Relaxed crystal structures

K3AgF6 (P21/c), relaxed in r2SCAN:
{"group": "P2_1/c", "cell": {"a": 6.149, "b": 6.458, "c": 10.684, "beta": 124.81}, "sites": [["K", "2a", 0, 0, 0], ["K", "4e", 0.2281, 0.0594, 0.7474], ["Ag", "2d", 0.5, 0, 0.5], ["F", "4e", 0.1785, 0.1773, 0.4514], ["F", "4e", 0.2645, 0.7347, 0.4334], ["F", "4e", 0.3879, 0.0495, 0.2786]]}

K24Ag7SbF48 (P-1), relaxed in r2SCAN:
{"group": "P-1", "cell": {"a": 12.285, "b": 12.344, "c": 12.348, "alpha": 118.94, "beta": 118.69, "gamma": 91.17}, "sites": [["K", "2i", 0.1073, 0.3407, 0.2734], ["K", "2i", 0.1123, 0.3509, 0.6773], ["K", "2i", 0.1251, 0.921, 0.2824], ["K", "2i", 0.166, 0.8972, 0.7468], ["K", "2i", 0.2053, 0.7402, 0.9968], ["K", "2i", 0.2235, 0.2874, 0.0048], ["K", "2i", 0.2564, 0.7441, 0.4623], ["K", "2i", 0.3044, 0.2379, 0.5233], ["K", "2i", 0.3457, 0.6277, 0.1965], ["K", "2i", 0.3462, 0.64, 0.7628], ["K", "2i", 0.3651, 0.0815, 0.1932], ["K", "2i", 0.3986, 0.1451, 0.8157], ["Ag", "1a", 0, 0, 0], ["Ag", "1b", 0, 0, 0.5], ["Ag", "1c", 0, 0.5, 0], ["Ag", "1d", 0.5, 0, 0], ["Ag", "1e", 0.5, 0.5, 0], ["Ag", "1f", 0.5, 0, 0.5], ["Ag", "1g", 0, 0.5, 0.5], ["Sb", "1h", 0.5, 0.5, 0.5], ["F", "2i", 0.0481, 0.1598, 0.9962], ["F", "2i", 0.082, 0.1133, 0.4585], ["F", "2i", 0.0984, 0.8674, 0.4589], ["F", "2i", 0.0988, 0.5922, 0.7289], ["F", "2i", 0.1144, 0.9055, 0.9321], ["F", "2i", 0.1224, 0.6521, 0.5328], ["F", "2i", 0.1237, 0.4575, 0.9259], ["F", "2i", 0.1285, 0.6912, 0.1462], ["F", "2i", 0.1401, 0.4805, 0.1716], ["F", "2i", 0.1426, 0.1122, 0.7286], ["F", "2i", 0.1603, 0.1015, 0.2241], ["F", "2i", 0.1891, 0.4041, 0.5332], ["F", "2i", 0.3549, 0.0318, 0.5419], ["F", "2i", 0.3558, 0.341, 0.7873], ["F", "2i", 0.3566, 0.3467, 0.3252], ["F", "2i", 0.3588, 0.9036, 0.273], ["F", "2i", 0.3619, 0.1362, 0.0102], ["F", "2i", 0.3723, 0.8675, 0.9829], ["F", "2i", 0.3813, 0.5864, 0.5287], ["F", "2i", 0.3839, 0.6222, 0.9999], ["F", "2i", 0.3925, 0.8977, 0.7598], ["F", "2i", 0.4398, 0.4362, 0.0961], ["F", "2i", 0.481, 0.8231, 0.4873], ["F", "2i", 0.4965, 0.5596, 0.3841]]}

K24Ag7BiF48 (P-1), relaxed in r2SCAN:
{"group": "P-1", "cell": {"a": 12.114, "b": 12.145, "c": 12.335, "alpha": 61.52, "beta": 61.13, "gamma": 63.27}, "sites": [["K", "2i", 0.0724, 0.6373, 0.677], ["K", "2i", 0.1247, 0.1445, 0.0987], ["K", "2i", 0.1312, 0.6305, 0.099], ["K", "2i", 0.1349, 0.0758, 0.6754], ["K", "2i", 0.1957, 0.7574, 0.3025], ["K", "2i", 0.2425, 0.2957, 0.6954], ["K", "2i", 0.2541, 0.1998, 0.3082], ["K", "2i", 0.2972, 0.7478, 0.7011], ["K", "2i", 0.3623, 0.4212, 0.3224], ["K", "2i", 0.3685, 0.8705, 0.8992], ["K", "2i", 0.3813, 0.3514, 0.9045], ["K", "2i", 0.4197, 0.8705, 0.3238], ["Ag", "1a", 0, 0, 0], ["Ag", "1b", 0, 0, 0.5], ["Ag", "1c", 0, 0.5, 0], ["Ag", "1d", 0.5, 0, 0], ["Ag", "1e", 0.5, 0.5, 0], ["Ag", "1f", 0.5, 0, 0.5], ["Ag", "1g", 0, 0.5, 0.5], ["Bi", "1h", 0.5, 0.5, 0.5], ["F", "2i", 0.0212, 0.1608, 0.5019], ["F", "2i", 0.0205, 0.3221, 0.6511], ["F", "2i", 0.0848, 0.8745, 0.6448], ["F", "2i", 0.09, 0.4023, 0.8672], ["F", "2i", 0.0997, 0.9238, 0.1277], ["F", "2i", 0.1035, 0.1371, 0.8856], ["F", "2i", 0.1057, 0.6361, 0.8868], ["F", "2i", 0.1245, 0.421, 0.3491], ["F", "2i", 0.1359, 0.369, 0.0981], ["F", "2i", 0.1469, 0.8728, 0.8951], ["F", "2i", 0.1624, 0.52, 0.5016], ["F", "2i", 0.1754, 0.985, 0.3424], ["F", "2i", 0.3116, 0.5236, 0.6695], ["F", "2i", 0.3382, 0.9789, 0.4995], ["F", "2i", 0.3537, 0.6284, 0.1034], ["F", "2i", 0.3703, 0.1342, 0.8956], ["F", "2i", 0.3721, 0.0755, 0.6532], ["F", "2i", 0.3787, 0.8794, 0.1127], ["F", "2i", 0.3948, 0.364, 0.1156], ["F", "2i", 0.4002, 0.577, 0.8717], ["F", "2i", 0.4076, 0.1034, 0.1283], ["F", "2i", 0.4144, 0.6378, 0.3392], ["F", "2i", 0.4756, 0.3255, 0.4998], ["F", "2i", 0.4766, 0.1762, 0.3472]]}

K24Ag7RhF48 (P-1), relaxed in r2SCAN:
{"group": "P-1", "cell": {"a": 12.029, "b": 12.043, "c": 12.283, "alpha": 61.1, "beta": 61.33, "gamma": 63.59}, "sites": [["K", "2i", 0.0777, 0.6348, 0.1764], ["K", "2i", 0.1144, 0.1485, 0.598], ["K", "2i", 0.1355, 0.0767, 0.1745], ["K", "2i", 0.1438, 0.6177, 0.5996], ["K", "2i", 0.1966, 0.7567, 0.8088], ["K", "2i", 0.2458, 0.3009, 0.1943], ["K", "2i", 0.2553, 0.2009, 0.8039], ["K", "2i", 0.3028, 0.7444, 0.1969], ["K", "2i", 0.3525, 0.8864, 0.4015], ["K", "2i", 0.3645, 0.4245, 0.8257], ["K", "2i", 0.3815, 0.3537, 0.4026], ["K", "2i", 0.4219, 0.8655, 0.8255], ["Ag", "1a", 0, 0, 0], ["Ag", "1b", 0, 0, 0.5], ["Ag", "1c", 0, 0.5, 0], ["Ag", "1d", 0.5, 0, 0], ["Ag", "1e", 0.5, 0.5, 0], ["Ag", "1f", 0.5, 0, 0.5], ["Ag", "1g", 0, 0.5, 0.5], ["Rh", "1h", 0.5, 0.5, 0.5], ["F", "2i", 0.0163, 0.3223, 0.1565], ["F", "2i", 0.022, 0.1627, 0.9997], ["F", "2i", 0.0851, 0.3964, 0.3722], ["F", "2i", 0.0854, 0.8737, 0.1464], ["F", "2i", 0.103, 0.9158, 0.6283], ["F", "2i", 0.1227, 0.6228, 0.3821], ["F", "2i", 0.1244, 0.1203, 0.3808], ["F", "2i", 0.1283, 0.4186, 0.8515], ["F", "2i", 0.1356, 0.3616, 0.605], ["F", "2i", 0.1364, 0.8658, 0.3987], ["F", "2i", 0.1618, 0.5213, 0.0026], ["F", "2i", 0.176, 0.9834, 0.8425], ["F", "2i", 0.3239, 0.5163, 0.1573], ["F", "2i", 0.3374, 0.9793, 0.9982], ["F", "2i", 0.3663, 0.1355, 0.3978], ["F", "2i", 0.3728, 0.6274, 0.5939], ["F", "2i", 0.3741, 0.0827, 0.1475], ["F", "2i", 0.3811, 0.8739, 0.6189], ["F", "2i", 0.3841, 0.3838, 0.6141], ["F", "2i", 0.4022, 0.582, 0.3778], ["F", "2i", 0.416, 0.1031, 0.6275], ["F", "2i", 0.4165, 0.6253, 0.8521], ["F", "2i", 0.4798, 0.3373, 0.9984], ["F", "2i", 0.4831, 0.1784, 0.8425]]}

K24Ag7LaF48 (P-1), relaxed in r2SCAN:
{"group": "P-1", "cell": {"a": 12.122, "b": 12.19, "c": 12.346, "alpha": 61.52, "beta": 61.21, "gamma": 63.16}, "sites": [["K", "2i", 0.0712, 0.6382, 0.678], ["K", "2i", 0.1283, 0.6326, 0.0994], ["K", "2i", 0.1287, 0.1418, 0.099], ["K", "2i", 0.1347, 0.0755, 0.6753], ["K", "2i", 0.1962, 0.7579, 0.3017], ["K", "2i", 0.241, 0.2928, 0.6967], ["K", "2i", 0.2536, 0.1999, 0.3078], ["K", "2i", 0.296, 0.7494, 0.7023], ["K", "2i", 0.361, 0.4193, 0.3217], ["K", "2i", 0.3707, 0.8678, 0.899], ["K", "2i", 0.3784, 0.3538, 0.9043], ["K", "2i", 0.4199, 0.8729, 0.3233], ["Ag", "1a", 0, 0, 0], ["Ag", "1b", 0, 0, 0.5], ["Ag", "1c", 0, 0.5, 0], ["Ag", "1d", 0.5, 0, 0], ["Ag", "1e", 0.5, 0.5, 0], ["Ag", "1f", 0.5, 0, 0.5], ["Ag", "1g", 0, 0.5, 0.5], ["La", "1h", 0.5, 0.5, 0.5], ["F", "2i", 0.0203, 0.1605, 0.5024], ["F", "2i", 0.021, 0.3222, 0.6504], ["F", "2i", 0.0841, 0.8751, 0.6454], ["F", "2i", 0.092, 0.4037, 0.8658], ["F", "2i", 0.0978, 0.9244, 0.1291], ["F", "2i", 0.1017, 0.1378, 0.8871], ["F", "2i", 0.1026, 0.638, 0.8894], ["F", "2i", 0.1235, 0.4209, 0.3495], ["F", "2i", 0.136, 0.3692, 0.0982], ["F", "2i", 0.1484, 0.8736, 0.8953], ["F", "2i", 0.163, 0.5195, 0.5016], ["F", "2i", 0.1756, 0.9859, 0.3432], ["F", "2i", 0.3087, 0.5311, 0.6722], ["F", "2i", 0.3381, 0.979, 0.5], ["F", "2i", 0.3521, 0.6274, 0.1034], ["F", "2i", 0.3717, 0.0735, 0.6543], ["F", "2i", 0.3724, 0.1369, 0.8935], ["F", "2i", 0.3721, 0.8873, 0.1104], ["F", "2i", 0.3963, 0.3634, 0.1142], ["F", "2i", 0.402, 0.5768, 0.8701], ["F", "2i", 0.4079, 0.1045, 0.127], ["F", "2i", 0.4164, 0.6442, 0.3329], ["F", "2i", 0.4721, 0.3225, 0.5014], ["F", "2i", 0.4745, 0.1755, 0.3476]]}

K24Ag7InF48 (P-1), relaxed in r2SCAN:
{"group": "P-1", "cell": {"a": 12.078, "b": 12.101, "c": 12.303, "alpha": 61.12, "beta": 61.13, "gamma": 63.31}, "sites": [["K", "2i", 0.0778, 0.6352, 0.6747], ["K", "2i", 0.1163, 0.1459, 0.099], ["K", "2i", 0.1347, 0.0782, 0.6743], ["K", "2i", 0.1455, 0.616, 0.0988], ["K", "2i", 0.1994, 0.7545, 0.3053], ["K", "2i", 0.2443, 0.3004, 0.6946], ["K", "2i", 0.2541, 0.1989, 0.3055], ["K", "2i", 0.3006, 0.7466, 0.6951], ["K", "2i", 0.3539, 0.8844, 0.9013], ["K", "2i", 0.364, 0.4205, 0.3255], ["K", "2i", 0.3846, 0.3534, 0.9013], ["K", "2i", 0.422, 0.8663, 0.3256], ["Ag", "1a", 0, 0, 0], ["Ag", "1b", 0, 0, 0.5], ["Ag", "1c", 0, 0.5, 0], ["Ag", "1d", 0.5, 0, 0], ["Ag", "1e", 0.5, 0.5, 0], ["Ag", "1f", 0.5, 0, 0.5], ["Ag", "1g", 0, 0.5, 0.5], ["In", "1h", 0.5, 0.5, 0.5], ["F", "2i", 0.0165, 0.3235, 0.6568], ["F", "2i", 0.0201, 0.1619, 0.5018], ["F", "2i", 0.0837, 0.3987, 0.8713], ["F", "2i", 0.0836, 0.8738, 0.647], ["F", "2i", 0.1015, 0.917, 0.1285], ["F", "2i", 0.1186, 0.6252, 0.8823], ["F", "2i", 0.1233, 0.1203, 0.8819], ["F", "2i", 0.126, 0.4163, 0.3531], ["F", "2i", 0.1336, 0.3641, 0.1009], ["F", "2i", 0.1366, 0.8672, 0.8986], ["F", "2i", 0.1623, 0.5202, 0.5014], ["F", "2i", 0.1767, 0.9844, 0.3431], ["F", "2i", 0.3226, 0.518, 0.6547], ["F", "2i", 0.3377, 0.9798, 0.4986], ["F", "2i", 0.3632, 0.6329, 0.1011], ["F", "2i", 0.3674, 0.1363, 0.8981], ["F", "2i", 0.3732, 0.0832, 0.6472], ["F", "2i", 0.3764, 0.3799, 0.118], ["F", "2i", 0.379, 0.8775, 0.1179], ["F", "2i", 0.3993, 0.5825, 0.8708], ["F", "2i", 0.4164, 0.1022, 0.1279], ["F", "2i", 0.4156, 0.6277, 0.3539], ["F", "2i", 0.4788, 0.3383, 0.4982], ["F", "2i", 0.4836, 0.176, 0.3426]]}

K24Ag7MgF48 (P-1), relaxed in r2SCAN:
{"group": "P-1", "cell": {"a": 12.032, "b": 12.073, "c": 12.276, "alpha": 61.18, "beta": 61.02, "gamma": 63.43}, "sites": [["K", "2i", 0.078, 0.6346, 0.1721], ["K", "2i", 0.1216, 0.1458, 0.5956], ["K", "2i", 0.1367, 0.0753, 0.1729], ["K", "2i", 0.1651, 0.6006, 0.5922], ["K", "2i", 0.2022, 0.7469, 0.7982], ["K", "2i", 0.2461, 0.3005, 0.1955], ["K", "2i", 0.2564, 0.204, 0.8003], ["K", "2i", 0.3034, 0.7398, 0.1978], ["K", "2i", 0.3682, 0.4213, 0.819], ["K", "2i", 0.3736, 0.8426, 0.402], ["K", "2i", 0.3942, 0.361, 0.4007], ["K", "2i", 0.4202, 0.8635, 0.8267], ["Ag", "1a", 0, 0, 0], ["Ag", "1b", 0, 0, 0.5], ["Ag", "1c", 0, 0.5, 0], ["Ag", "1d", 0.5, 0, 0], ["Ag", "1e", 0.5, 0.5, 0], ["Ag", "1f", 0.5, 0, 0.5], ["Ag", "1g", 0, 0.5, 0.5], ["Mg", "1h", 0.5, 0.5, 0.5], ["F", "2i", 0.018, 0.1623, 0.004], ["F", "2i", 0.0191, 0.3227, 0.153], ["F", "2i", 0.0781, 0.3988, 0.3727], ["F", "2i", 0.0867, 0.8735, 0.1433], ["F", "2i", 0.0974, 0.9198, 0.6285], ["F", "2i", 0.1184, 0.6235, 0.3782], ["F", "2i", 0.1216, 0.1171, 0.3823], ["F", "2i", 0.1227, 0.4179, 0.8524], ["F", "2i", 0.1353, 0.365, 0.5993], ["F", "2i", 0.1354, 0.8652, 0.4], ["F", "2i", 0.1645, 0.5182, 0.0003], ["F", "2i", 0.1744, 0.9895, 0.8417], ["F", "2i", 0.3241, 0.5157, 0.1577], ["F", "2i", 0.3387, 0.9779, 0.9976], ["F", "2i", 0.3695, 0.6236, 0.6076], ["F", "2i", 0.3706, 0.147, 0.3976], ["F", "2i", 0.3712, 0.8877, 0.6138], ["F", "2i", 0.3736, 0.081, 0.1468], ["F", "2i", 0.3882, 0.377, 0.6138], ["F", "2i", 0.3971, 0.5914, 0.38], ["F", "2i", 0.4142, 0.6286, 0.8559], ["F", "2i", 0.4209, 0.0968, 0.6304], ["F", "2i", 0.4784, 0.3387, 0.9979], ["F", "2i", 0.4802, 0.1752, 0.8487]]}

K24Ag7FeF48 (P-1), relaxed in r2SCAN:
{"group": "P-1", "cell": {"a": 12.027, "b": 12.044, "c": 12.284, "alpha": 61.1, "beta": 61.29, "gamma": 63.49}, "sites": [["K", "2i", 0.0783, 0.6354, 0.1749], ["K", "2i", 0.1174, 0.1452, 0.5985], ["K", "2i", 0.136, 0.0765, 0.1744], ["K", "2i", 0.1476, 0.6162, 0.5988], ["K", "2i", 0.1973, 0.7549, 0.8074], ["K", "2i", 0.2461, 0.3003, 0.1952], ["K", "2i", 0.2569, 0.2021, 0.8031], ["K", "2i", 0.3037, 0.7428, 0.1978], ["K", "2i", 0.3559, 0.879, 0.4021], ["K", "2i", 0.3645, 0.424, 0.8254], ["K", "2i", 0.3859, 0.3549, 0.4015], ["K", "2i", 0.4211, 0.8655, 0.8259], ["Ag", "1a", 0, 0, 0], ["Ag", "1b", 0, 0, 0.5], ["Ag", "1c", 0, 0.5, 0], ["Ag", "1d", 0.5, 0, 0], ["Ag", "1e", 0.5, 0.5, 0], ["Ag", "1f", 0.5, 0, 0.5], ["Ag", "1g", 0, 0.5, 0.5], ["Fe", "1h", 0.5, 0.5, 0.5], ["F", "2i", 0.0168, 0.3222, 0.1563], ["F", "2i", 0.0222, 0.1625, 0.0001], ["F", "2i", 0.0829, 0.3977, 0.3723], ["F", "2i", 0.086, 0.8732, 0.1459], ["F", "2i", 0.102, 0.9151, 0.6288], ["F", "2i", 0.1219, 0.6227, 0.382], ["F", "2i", 0.1255, 0.1189, 0.3815], ["F", "2i", 0.1271, 0.4186, 0.8514], ["F", "2i", 0.1337, 0.364, 0.6017], ["F", "2i", 0.1353, 0.8659, 0.3996], ["F", "2i", 0.162, 0.5206, 0.0027], ["F", "2i", 0.1756, 0.9842, 0.8417], ["F", "2i", 0.3239, 0.516, 0.1577], ["F", "2i", 0.3376, 0.9792, 0.9983], ["F", "2i", 0.3676, 0.1374, 0.3976], ["F", "2i", 0.3743, 0.0817, 0.1483], ["F", "2i", 0.3736, 0.6249, 0.5953], ["F", "2i", 0.3788, 0.8763, 0.618], ["F", "2i", 0.3869, 0.3844, 0.6123], ["F", "2i", 0.4042, 0.5822, 0.3784], ["F", "2i", 0.4159, 0.1029, 0.6275], ["F", "2i", 0.4159, 0.6259, 0.8528], ["F", "2i", 0.4796, 0.3374, 0.9985], ["F", "2i", 0.4821, 0.178, 0.8439]]}

K24Ag7GaF48 (P-1), relaxed in r2SCAN:
{"group": "P-1", "cell": {"a": 12.006, "b": 12.034, "c": 12.277, "alpha": 61.09, "beta": 61.39, "gamma": 63.55}, "sites": [["K", "2i", 0.0782, 0.6352, 0.1753], ["K", "2i", 0.1179, 0.1448, 0.5981], ["K", "2i", 0.1362, 0.0762, 0.1745], ["K", "2i", 0.1498, 0.615, 0.5981], ["K", "2i", 0.1964, 0.7556, 0.8088], ["K", "2i", 0.2459, 0.3002, 0.1957], ["K", "2i", 0.2578, 0.2029, 0.8022], ["K", "2i", 0.3044, 0.742, 0.1989], ["K", "2i", 0.356, 0.8773, 0.4024], ["K", "2i", 0.3646, 0.4248, 0.8247], ["K", "2i", 0.3869, 0.3552, 0.4017], ["K", "2i", 0.4213, 0.8656, 0.8258], ["Ag", "1a", 0, 0, 0], ["Ag", "1b", 0, 0, 0.5], ["Ag", "1c", 0, 0.5, 0], ["Ag", "1d", 0.5, 0, 0], ["Ag", "1e", 0.5, 0.5, 0], ["Ag", "1f", 0.5, 0, 0.5], ["Ag", "1g", 0, 0.5, 0.5], ["Ga", "1h", 0.5, 0.5, 0.5], ["F", "2i", 0.0167, 0.322, 0.1563], ["F", "2i", 0.0231, 0.1625, 0.9992], ["F", "2i", 0.0818, 0.3973, 0.3729], ["F", "2i", 0.0864, 0.873, 0.146], ["F", "2i", 0.1022, 0.9138, 0.6291], ["F", "2i", 0.1237, 0.6211, 0.3818], ["F", "2i", 0.1274, 0.1172, 0.3814], ["F", "2i", 0.1271, 0.4189, 0.8514], ["F", "2i", 0.1337, 0.3634, 0.602], ["F", "2i", 0.1342, 0.8654, 0.4], ["F", "2i", 0.1622, 0.5207, 0.0028], ["F", "2i", 0.1754, 0.9836, 0.8418], ["F", "2i", 0.3241, 0.5159, 0.1578], ["F", "2i", 0.3373, 0.979, 0.9985], ["F", "2i", 0.3679, 0.1383, 0.3972], ["F", "2i", 0.3747, 0.0816, 0.1482], ["F", "2i", 0.3778, 0.877, 0.6179], ["F", "2i", 0.3785, 0.6227, 0.5927], ["F", "2i", 0.3881, 0.3878, 0.6104], ["F", "2i", 0.4054, 0.5829, 0.381], ["F", "2i", 0.4162, 0.1032, 0.6272], ["F", "2i", 0.4158, 0.626, 0.8526], ["F", "2i", 0.4795, 0.3374, 0.9984], ["F", "2i", 0.4818, 0.1782, 0.8439]]}

K24Ag7TiF48 (P-1), relaxed in r2SCAN:
{"group": "P-1", "cell": {"a": 12.025, "b": 12.106, "c": 12.306, "alpha": 60.82, "beta": 61.76, "gamma": 63.66}, "sites": [["K", "2i", 0.0788, 0.635, 0.1763], ["K", "2i", 0.1065, 0.1403, 0.6052], ["K", "2i", 0.1142, 0.6608, 0.6011], ["K", "2i", 0.1374, 0.0698, 0.1806], ["K", "2i", 0.1938, 0.7613, 0.8155], ["K", "2i", 0.2461, 0.2984, 0.1947], ["K", "2i", 0.2556, 0.2023, 0.8036], ["K", "2i", 0.3052, 0.7435, 0.1993], ["K", "2i", 0.3415, 0.8984, 0.4039], ["K", "2i", 0.3574, 0.4258, 0.8342], ["K", "2i", 0.3612, 0.3577, 0.3995], ["K", "2i", 0.4216, 0.8678, 0.8255], ["Ag", "1a", 0, 0, 0], ["Ag", "1b", 0, 0, 0.5], ["Ag", "1c", 0, 0.5, 0], ["Ag", "1d", 0.5, 0, 0], ["Ag", "1e", 0.5, 0.5, 0], ["Ag", "1f", 0.5, 0, 0.5], ["Ag", "1g", 0, 0.5, 0.5], ["Ti", "1h", 0.5, 0.5, 0.5], ["F", "2i", 0.0257, 0.1605, 0.9987], ["F", "2i", 0.0265, 0.3186, 0.1489], ["F", "2i", 0.0867, 0.8694, 0.1453], ["F", "2i", 0.0897, 0.3965, 0.3735], ["F", "2i", 0.108, 0.9056, 0.6295], ["F", "2i", 0.1174, 0.1302, 0.3837], ["F", "2i", 0.1265, 0.3545, 0.6083], ["F", "2i", 0.1275, 0.4267, 0.8465], ["F", "2i", 0.1354, 0.6072, 0.3888], ["F", "2i", 0.1592, 0.5244, 0.004], ["F", "2i", 0.1661, 0.8516, 0.3752], ["F", "2i", 0.1744, 0.9829, 0.8431], ["F", "2i", 0.3236, 0.5154, 0.1544], ["F", "2i", 0.3374, 0.9799, 0.9981], ["F", "2i", 0.3649, 0.6191, 0.5834], ["F", "2i", 0.3658, 0.1326, 0.3976], ["F", "2i", 0.378, 0.0805, 0.1481], ["F", "2i", 0.3833, 0.8722, 0.6207], ["F", "2i", 0.4018, 0.3785, 0.6059], ["F", "2i", 0.415, 0.104, 0.6257], ["F", "2i", 0.4183, 0.6227, 0.8495], ["F", "2i", 0.4222, 0.5633, 0.3725], ["F", "2i", 0.4747, 0.1818, 0.8486], ["F", "2i", 0.4793, 0.3375, 0.0005]]}
